Relaxed structures: amorphous Sn54Ga23In14Zn9 oxide

A learned potential made each cell by melting and quenching, and DFT then relaxed it at 0 K.

A cell of the glass, with its volume free (Ga9In5O64Sn20Zn3), relaxed in r2SCAN+rVV10:
101
Lattice="10.7768 0 0 0 10.7768 0 0 0 10.7768" pbc="T T T"
Ga 5.993 3.454 0.02
O 7.822 3.319 0.14
O 3.518 0.113 0.313
Sn 2.003 6.904 0.311
Sn 1.619 0.644 0.378
O 3.885 7.579 0.382
O 2.762 5.01 0.565
O 5.716 5.102 0.838
Sn 4.68 9.405 0.915
Zn 7.266 1.217 0.972
O 2.022 2.579 1.036
O 8.438 6.108 1.338
O 5.572 2.274 1.433
O 10.229 4.339 1.5
O 6.152 7.578 1.457
O 10.115 8.211 1.529
O 6.407 10.266 1.466
In 7.871 8.711 1.771
O 1.178 6.293 2.038
O 8.762 1.492 2.144
Ga 10.069 6.336 2.207
O 1.135 0.002 2.261
Sn 1.827 4.308 2.38
Ga 9.31 3.184 2.639
Sn 6.794 5.837 2.558
O 3.82 9.235 2.772
Ga 10.666 9.498 2.751
O 3.651 3.926 3.145
O 7.626 4.077 3.196
O 8.941 9.811 3.246
Sn 4.897 2.288 3.281
O 0.542 3.124 3.37
O 7.767 7.36 3.506
O 5.191 6.244 3.707
O 1.233 8.618 3.728
Ga 8.388 0.717 3.829
O 3.324 1.313 3.843
Sn 2.41 10.369 3.768
O 10.156 6.111 4.091
O 6.588 1.353 4.174
O 2.197 5.652 4.294
In 4.69 8.219 4.359
O 9.118 2.435 4.529
O 0.52 0.251 4.871
O 5.41 3.482 4.916
Sn 4.043 5.094 4.883
Sn 0.885 7.105 4.946
O 6.169 9.467 4.948
Ga 7.327 3.198 4.976
Sn 0.384 2.248 5.143
In 8.037 8.432 5.233
O 3.217 9.726 5.468
Zn 9.548 5.043 5.639
O 8.395 10.646 5.597
O 10.099 8.444 5.828
O 7.642 4.819 5.854
Ga 6.452 0.3 5.986
O 4.124 7.009 6.013
O 0.273 3.971 6.193
O 1.996 2.032 6.502
O 7.066 2.057 6.663
Sn 10.15 10.319 6.703
O 4.666 1.218 6.774
O 3.942 4.372 6.803
O 1.411 6.662 6.767
O 7.041 7.513 6.887
Sn 2.927 0.269 6.96
O 10.155 1.648 7.007
Sn 5.284 3.002 7.4
O 9.387 5.854 7.457
In 5.103 8.28 7.543
O 6.253 10.035 7.538
O 1.173 10.293 7.623
Sn 7.353 5.732 7.677
Zn 3.195 5.928 7.709
Sn 0.697 2.916 7.943
O 3.493 9.512 8.222
O 8.92 10.633 8.283
In 8.382 2.048 8.435
O 6.79 3.906 8.39
Sn 0.218 6.486 8.353
O 5.122 6.338 8.554
O 1.776 4.459 8.675
O 10.649 8.429 8.711
Ga 1.814 8.926 8.805
O 9.828 3.441 9.1
O 2.197 7.024 9.052
Sn 7.279 9.987 9.231
O 1.888 1.782 9.272
O 4.621 3.141 9.492
O 7.648 6.13 9.647
O 7.014 1.107 9.773
O 5.741 8.773 9.828
Sn 2.758 3.426 10.135
O 10.7 6.057 10.274
Sn 5.735 6.751 10.429
Ga 10.266 9.142 10.446
O 8.416 9.011 10.528
O 10.583 0.188 10.601
Sn 9.073 4.821 10.572
O 1.466 8.882 10.724

A cell of the glass, with its volume free (Ga8In6O64Sn20Zn3), relaxed in r2SCAN+rVV10:
101
Lattice="10.7873 0 0 0 10.7873 0 0 0 10.7873" pbc="T T T"
O 4.22 1.537 0.059
O 8.366 5.16 0.132
Sn 3.396 4.835 0.305
Ga 6.275 6.066 0.308
O 5.31 4.311 0.477
O 4.387 6.645 0.552
Sn 0.163 1.441 0.694
In 3.343 10.52 0.736
O 7.064 0.538 0.915
O 10.343 7.636 0.899
Sn 5.86 2.39 0.972
O 0.133 3.471 1.05
O 2.136 8.809 1.033
O 1.923 6.066 1.1
Zn 6.414 9.299 1.105
O 10.383 10.335 1.089
Ga 9.026 3.74 1.186
O 1.945 1.131 1.507
O 4.684 9.327 1.819
Sn 3.5 7.713 2.046
O 7.456 3.268 2.067
O 6.849 6.335 2.11
In 8.793 7.056 2.125
O 8.069 9.082 2.053
O 2.742 3.92 2.219
Sn 0.925 4.788 2.324
Sn 8.363 0.146 2.572
O 9.784 1.544 2.597
O 4.798 2.071 2.635
O 9.736 5.103 2.6
Zn 0.44 8.969 2.614
Sn 2.834 2.069 3.086
O 6.997 1.168 3.608
O 4.247 6.615 3.582
O 2.066 8.032 3.562
O 3.449 0.166 3.721
O 9.874 7.737 3.814
Sn 6.23 6.119 4.016
O 0.613 10.344 4.036
Sn 7.365 3.138 4.147
O 5.509 4.264 4.115
O 1.158 5.456 4.181
O 1.162 2.29 4.269
Ga 10.372 1.127 4.441
O 6.902 8.057 4.406
In 5.2 0.943 4.57
O 7.917 5.088 4.568
O 8.886 10.534 4.564
O 9.14 2.662 5.007
In 9.952 5.404 4.981
Sn 2.626 6.641 4.982
In 2.324 9.79 4.987
O 3.55 2.403 5.125
Sn 8.957 8.715 5.344
Ga 4.616 3.81 5.717
O 6.206 2.477 5.75
O 3.601 8.278 5.761
Ga 1.873 2.027 6.035
Sn 5.68 8.431 5.967
O 3.228 5.119 6.132
O 5.68 6.423 6.113
O 5.203 10.359 6.166
O 9.407 6.942 6.31
O 0.027 1.384 6.522
O 0.042 4.181 6.54
O 1.422 6.778 6.726
O 2.282 0.201 6.784
Ga 9.5 2.749 6.877
O 7.508 8.89 6.851
O 10.519 9.38 6.863
O 5.073 4.132 7.51
O 2.192 2.958 7.605
O 8.293 4.09 7.623
Sn 1.634 4.899 7.677
Ga 0.606 0.04 7.753
O 8.316 1.504 7.844
In 6.505 2.712 7.839
Sn 10.675 7.572 7.771
O 4.548 1.598 8.02
Sn 4.882 6.046 7.952
O 5.199 8.231 8.066
Sn 4.599 10.403 8.09
O 0.074 5.721 8.851
O 3.132 5.797 8.946
O 8.907 7.388 8.9
Sn 7.256 8.586 8.855
Sn 8.676 5.408 8.994
O 6.527 5.903 9.119
O 6.327 10.398 9.13
Sn 2.919 1.875 9.237
O 0.64 8.638 9.32
O 0.915 1.039 9.41
O 3.132 10.421 9.382
O 8.794 9.894 9.536
Sn 7.918 0.91 9.759
O 6.725 2.516 9.914
O 2.302 3.554 10.104
Zn 1.304 7.389 10.645
Ga 10.049 9.082 10.584
O 9.236 2.114 10.696
O 6.839 7.901 10.67

A cell of the glass, with its volume free (Ga9In5O65Sn20Zn4), relaxed in r2SCAN+rVV10:
103
Lattice="10.9076 0 0 0 10.9076 0 0 0 10.9076" pbc="T T T"
Sn 7.372 2.646 0.425
Ga 1.833 7.14 0.412
In 6.553 6.287 0.542
O 0.18 8.019 0.559
O 8.726 9.237 0.682
O 7.732 0.738 0.757
O 2.836 5.686 0.801
O 2.986 0.496 1.155
Sn 9.327 7.358 1.251
O 2.46 8.653 1.312
Sn 9.552 0.068 1.39
Sn 10.221 3.744 1.483
Sn 4.18 9.641 1.459
O 6.243 9.779 1.662
O 1.362 3.081 1.821
O 4.841 7.648 1.818
O 5.913 2.145 1.877
O 7.964 3.939 1.866
O 5.421 5.002 1.885
Ga 1.611 1.24 2.146
O 7.609 7 2.183
O 0.435 10.761 2.207
O 10.231 5.607 2.274
Ga 3.941 6.08 2.251
O 9.803 2.023 2.579
Ga 6.474 0.466 2.692
Zn 1.017 8.995 2.664
O 10.148 8.177 3.036
Zn 6.27 8.041 3.088
O 8.356 10.752 3.112
Sn 6.321 3.704 3.196
O 4.687 10.653 3.246
O 2.626 6.002 3.519
O 2.295 1.44 3.846
O 7.106 1.937 4.148
In 2.441 3.565 4.075
O 2.394 9.11 4.069
O 4.465 3.92 4.227
Sn 10.251 5.919 4.21
Sn 9.076 1.35 4.421
Sn 8.933 9.033 4.418
O 0.66 4.389 4.515
O 6.944 9.148 4.477
O 10.318 10.614 4.672
Sn 3.349 10.832 4.728
O 8.627 6.963 4.817
O 4.826 7.112 4.799
O 6.818 4.782 4.853
Sn 2.686 7.358 5.024
O 0.566 7.101 5.239
O 4.537 1.369 5.565
O 10.521 2.07 5.626
O 9.398 4.629 5.618
Sn 5.042 5.212 5.739
Zn 6.316 0.998 5.846
Zn 5.871 8.479 5.92
O 8.027 0.384 6.125
O 4.259 9.566 6.081
Ga 0.278 0.379 6.169
Ga 8.005 5.791 6.176
O 2.134 3.071 6.305
O 3.181 5.807 6.325
O 9.562 8.877 6.317
O 2.053 0.037 6.368
Sn 0.224 3.848 6.462
Ga 3.612 2.202 6.941
O 6.333 6.123 7.043
O 1.91 8.145 7.001
O 4.928 3.58 7.202
Sn 10.715 7.47 7.183
O 6.933 8.738 7.521
O 0.727 5.655 7.66
O 9.053 6.331 7.691
Sn 3.146 9.684 7.738
Sn 8.6 9.975 7.708
O 10.324 0.259 7.782
O 3.89 0.818 8.188
O 10.223 3.383 8.186
Sn 2.661 6.453 8.18
O 4.192 7.886 8.287
Ga 6.038 7.394 8.549
O 10.139 8.644 8.745
O 3.116 4.727 9.023
O 7.725 0.031 9.162
Sn 5.04 3.996 9.177
In 10.546 1.661 9.317
In 9.808 5.136 9.277
O 2.1 10.128 9.399
O 1.638 7.442 9.541
O 6.848 3.278 9.588
O 5.604 5.819 9.658
O 1.624 2.066 9.856
Ga 0.459 9.278 9.969
Sn 3.277 0.892 10.115
O 6.59 8.048 10.205
O 4.13 2.753 10.482
O 4.805 10.374 10.504
O 10.594 0.002 10.572
Sn 6.939 9.926 10.662
O 9.392 2.727 10.822
In 2.202 3.88 10.779
O 0.275 4.756 10.826
O 8.647 6.035 10.764

A cell of the glass, with its volume free (Ga9In5O64Sn20Zn3), relaxed in r2SCAN+rVV10:
101
Lattice="10.8267 0 0 0 10.8267 0 0 0 10.8267" pbc="T T T"
In 6.95 3.547 0.308
O 8.959 6.998 0.295
Sn 5.068 6.442 0.398
O 7.453 10.08 0.408
Sn 1.492 3.327 0.649
O 5.762 1.926 0.702
Sn 10.7 5.989 0.704
O 5.067 4.508 0.847
O 3.662 7.758 0.785
O 0.533 7.824 1.144
O 1.932 9.813 1.088
O 4.437 10.686 1.086
Sn 7.586 8.182 1.349
Sn 0.615 0.402 1.603
O 3.056 2.431 1.623
O 1.52 5.019 1.625
Sn 6.327 0.357 1.818
O 0.013 2.314 1.921
O 6.536 6.512 1.869
O 7.806 3.914 2.347
Ga 3.324 9.856 2.304
O 8.151 0.932 2.447
O 6.332 9.315 2.593
O 10.181 6.1 2.725
In 4.501 3.259 2.77
O 8.889 8.639 2.825
Ga 10.576 7.908 2.883
O 2.251 0.3 3.213
Sn 9.135 2.59 3.181
O 10.476 10.599 3.179
O 5.455 1.449 3.371
Ga 6.98 5.441 3.398
Zn 0.856 5.02 3.548
O 3.809 8.68 3.602
O 5.388 4.659 3.941
O 0.991 8.405 4.136
O 6.911 7.217 4.234
Ga 5.583 8.524 4.219
In 8.497 10.28 4.195
O 10.277 3.84 4.305
O 2.388 5.925 4.305
O 3.236 3.13 4.559
Sn 1.059 10.432 4.668
O 8.637 1.535 4.89
Ga 5.447 1.011 5.136
O 7.86 5.062 5.141
Sn 2.68 7.713 5.127
O 6.135 10.127 5.147
O 0.8 1.543 5.37
In 3.855 4.957 5.424
O 4.672 7.357 5.569
O 10.184 10.179 5.678
Ga 9.697 4.869 5.812
Ga 7.757 6.979 5.827
O 8.04 8.932 6.046
O 2.337 9.492 6.032
Sn 2.481 2.202 6.148
O 9.596 6.833 6.077
O 3.913 0.753 6.152
O 6.096 2.177 6.43
Zn 6.85 3.946 6.378
In 9.854 1.662 6.565
O 0.547 4.762 6.615
O 5.25 5.026 7.009
O 2.763 6.661 7.03
O 8.765 3.552 7.078
Sn 9.734 8.847 7.114
Zn 6.542 9.499 7.147
O 2.97 3.771 7.204
Ga 4.881 6.988 7.484
O 6.896 6.981 7.544
O 1.96 0.903 7.691
Sn 3.335 10.222 7.682
O 0.582 8.196 7.795
O 4.808 8.889 7.839
Sn 0.879 6.257 7.857
O 9.848 0.019 8.086
Ga 5.902 1.571 8.184
O 7.089 0.196 8.254
O 10.778 2.403 8.445
Sn 4.209 4.253 8.668
O 9.79 5.797 8.657
O 8.648 8.745 8.868
O 4.374 0.734 8.977
Sn 9.358 3.733 9.045
O 5.74 3.112 9.138
Sn 0.684 0.592 9.156
O 4.442 6.144 9.257
Sn 8.054 6.824 9.275
O 2.103 9.733 9.274
Sn 8.48 0.004 9.706
O 7.737 4.839 9.747
O 1.364 6.458 9.872
O 8.338 2.128 9.988
O 3.014 3.319 9.996
O 6.506 7.618 10.402
Sn 2.003 8.242 10.644
O 10.583 4.143 10.668
O 10.314 10.759 10.706
O 1.657 1.353 10.768
Sn 3.881 1.517 10.791

A cell of the glass, with its volume free (Ga7In5O62Sn20Zn4), relaxed in r2SCAN+rVV10:
98
Lattice="10.6456 0 0 0 10.6456 0 0 0 10.6456" pbc="T T T"
O 2.242 8.632 0.046
Ga 0.037 1.296 0.112
Sn 7.337 0.74 0.175
O 0.755 3.144 0.196
O 4.806 10.448 0.227
O 8.871 1.993 0.337
O 3.82 2.609 0.404
O 7.922 7.075 0.354
O 7.198 9.478 0.551
O 1.769 0.627 0.677
O 6.306 4.617 0.777
Sn 8.991 8.685 1.02
Sn 4.361 4.446 1.116
O 10.113 10.354 1.084
Sn 9.779 3.755 1.579
Sn 1.334 9.558 1.644
O 0.134 7.894 1.665
In 2.417 2.103 1.94
O 4.483 6.262 1.908
In 6.72 6.595 2.059
O 6.572 0.834 2.199
Sn 5.016 10.186 2.186
O 0.519 5.033 2.384
O 8.745 5.456 2.471
O 0.409 2.407 2.695
O 3.261 3.86 2.706
O 3.044 9.179 2.728
O 8.377 2.884 2.841
O 5.512 8.403 2.777
O 8.314 8.141 2.852
O 3.878 0.958 3.135
Ga 3.7 7.427 3.104
Sn 10.297 6.727 3.247
Ga 2.012 4.941 3.485
O 1.145 0.075 3.622
O 1.893 6.773 3.59
O 8.992 0.284 3.738
O 6.384 5.29 3.695
Ga 7.427 1.38 3.78
Sn 8.107 4.311 4.241
Sn 10.472 1.465 4.415
O 10.206 8.275 4.607
Sn 2.886 10.559 4.584
Sn 8.327 9.169 4.656
O 4.231 7.026 4.834
O 9.527 5.718 4.915
O 6.933 2.703 4.981
O 1.727 4.222 5.15
O 7.162 7.554 5.239
O 7.087 0.037 5.276
O 9.653 3.107 5.305
Ga 5.705 5.955 5.3
O 4.618 9.993 5.456
O 2.338 8.989 5.749
O 2.457 1.522 5.854
O 4.74 4.137 5.887
O 7.333 5.026 6.13
Zn 0.191 4.854 6.202
Zn 0.641 8.178 6.212
O 10.394 0.751 6.406
Sn 4.12 8.258 6.446
Sn 2.973 3.472 6.505
Sn 8.486 6.769 6.513
Ga 5.875 0.077 6.685
O 8.743 8.895 6.742
Sn 6.35 3.327 6.834
O 5.297 6.703 7.052
O 10.39 6.589 7.21
Zn 9.655 2.459 7.312
O 5.323 1.68 7.416
In 1.665 0.681 7.679
O 0.508 3.64 7.709
O 2.756 5.145 7.675
O 0.826 9.298 7.887
O 5.488 9.296 7.857
O 7.966 3.055 8.05
O 3.132 7.781 8.231
Sn 9.599 10.006 8.168
O 2.833 2.637 8.43
O 7.753 6.629 8.367
O 5.674 4.379 8.602
O 3.388 0.171 8.739
Sn 4.356 5.99 8.667
O 10.583 1 8.933
O 7.786 10.528 8.887
Zn 1.249 7.812 9.171
Sn 1.617 4.262 9.291
In 6.971 8.38 9.251
Ga 4.289 1.73 9.41
In 9.421 6.321 9.566
O 9.618 8.515 9.647
Sn 3.894 9.111 9.665
Sn 7.212 3.788 9.823
O 0.772 6.026 9.778
O 5.15 7.487 9.916
O 6.145 2.063 10.012
O 3.3 5.15 10.204
O 8.98 4.476 10.424

A cell of the glass, with its volume free (Ga9In5O64Sn20Zn3), relaxed in r2SCAN+rVV10:
101
Lattice="10.7081 0 0 0 10.7081 0 0 0 10.7081" pbc="T T T"
O 4.361 6.484 0.213
Ga 2.719 5.53 0.283
O 5.192 3.553 0.404
Sn 0.786 8.461 0.369
O 0.488 2.479 0.5
Sn 7.284 9.78 0.636
Sn 10.13 5.73 0.888
O 3.316 1.368 0.953
O 1.277 6.49 0.99
Sn 10.189 0.83 1.131
O 4.291 9.34 1.133
O 8.834 4.306 1.355
O 2.908 4.271 1.621
Ga 4.926 7.578 1.612
O 9.103 9.817 1.595
O 6.427 0.554 1.676
O 6.704 8.184 1.684
O 6.193 5.707 1.803
Sn 1.822 2.666 2.002
Sn 4.463 0.313 2.332
O 9.299 6.947 2.307
O 0.867 8.809 2.34
Zn 4.854 3.99 2.354
O 8.921 1.585 2.517
O 0.926 0.923 2.554
Ga 7.537 6.574 2.729
O 0.224 3.992 2.985
O 3.752 7.516 3.04
O 4.498 2.197 3.091
Sn 8.962 3.46 3.188
Ga 7.303 0.941 3.37
Ga 2.345 8.77 3.436
In 9.634 8.847 3.463
O 3.071 10.432 3.642
O 7.035 2.799 3.656
O 5.676 0.061 4.15
O 5.057 4.989 4.093
O 8.021 5.101 4.054
O 2.194 2.641 4.249
O 7.435 7.598 4.327
O 2.039 5.675 4.375
O 8.204 10.275 4.4
In 1.061 0.899 4.661
Sn 3.789 6.414 4.75
Sn 0.963 4.156 4.904
O 0.355 9.759 4.876
O 10.166 2.345 5.038
Ga 6.405 4.053 5.043
In 4.198 1.822 5.061
O 9.959 7.552 5.138
O 2.464 8.193 5.265
Sn 6.695 9.282 5.306
O 5.018 8.073 5.593
Sn 8.532 6.294 5.681
O 10.071 4.903 5.844
O 2.911 0.634 6.17
O 7.464 2.907 6.173
O 4.743 3.351 6.309
O 6.754 5.502 6.388
Sn 0.59 8.399 6.385
Sn 3.705 9.421 6.54
Ga 9.17 2.126 6.608
O 3.883 6.086 6.75
O 5.565 10.38 6.754
O 1.594 3.926 6.894
O 7.314 8.118 6.998
O 8.182 0.629 7.512
O 0.11 1.041 7.504
O 0.978 6.728 7.456
Sn 5.687 6.86 7.561
O 1.957 9.392 7.565
Sn 3.486 4.292 7.675
O 8.998 6.132 7.712
O 9.941 8.958 7.809
Sn 10.703 4.955 7.876
O 9.411 3.317 8.026
In 7.061 3.711 7.998
In 2.026 0.953 8.134
Ga 6.472 0.315 8.261
O 4.329 8.27 8.255
Zn 2.508 7.236 8.51
O 5.29 4.957 8.577
Sn 9.657 0.03 8.795
O 5.979 2.003 8.812
O 3.043 2.714 8.836
Sn 8.577 7.73 8.759
O 3.649 0.268 9.169
O 2.57 5.372 9.166
O 6.736 7.026 9.393
O 8.283 9.481 9.645
O 7.687 4.42 9.796
O 5.9 10.119 9.848
O 10.598 4.773 9.881
Ga 4.083 9.352 9.932
Sn 4.431 2.001 10.091
O 2.479 8.352 10.116
Zn 9.301 3.24 10.167
O 8.925 1.274 10.268
O 9.886 7.412 10.348
O 0.372 10.316 10.327
Sn 6.074 5.297 10.51
